Relaxed structures from a DFT study of gaseous HfMeCl; name: chloro(methyl)hafnium

They can include metastable forms and fragments. An ion may have rearranged or come apart. Learned potentials proposed many of the starting structures.

The neutral form of HfMeCl (1 C, 1 Cl, 3 H and 1 Hf atoms, singlet), relaxed in ωB97X-D3(BJ):
6
pbc="F F F"
Hf -0.861 -0.202 -1.064
C 0.63 -0.201 0.499
H 0.741 0.577 1.255
H 1.589 -0.298 -0.042
H 0.452 -1.163 1.015
Cl -2.551 1.287 -1.664

The cation of HfMeCl (1 C, 1 Cl, 3 H and 1 Hf atoms, charge +1, doublet), relaxed in ωB97X-D3(BJ):
6
pbc="F F F"
Hf -1.207 -0.601 -0.767
C 0.503 -0.245 0.428
H 0.303 0.501 1.204
H 1.336 0.116 -0.188
H 0.81 -1.184 0.914
Cl -1.745 1.414 -1.591

The anion of HfMeCl (1 C, 1 Cl, 3 H and 1 Hf atoms, charge -1, doublet), relaxed in ωB97X-D3(BJ):
6
pbc="F F F"
Hf -0.888 0.003 -1.009
C 0.698 -0.214 0.573
H 0.761 0.504 1.399
H 1.667 -0.218 0.042
H 0.561 -1.224 1.001
Cl -2.799 1.149 -2.006
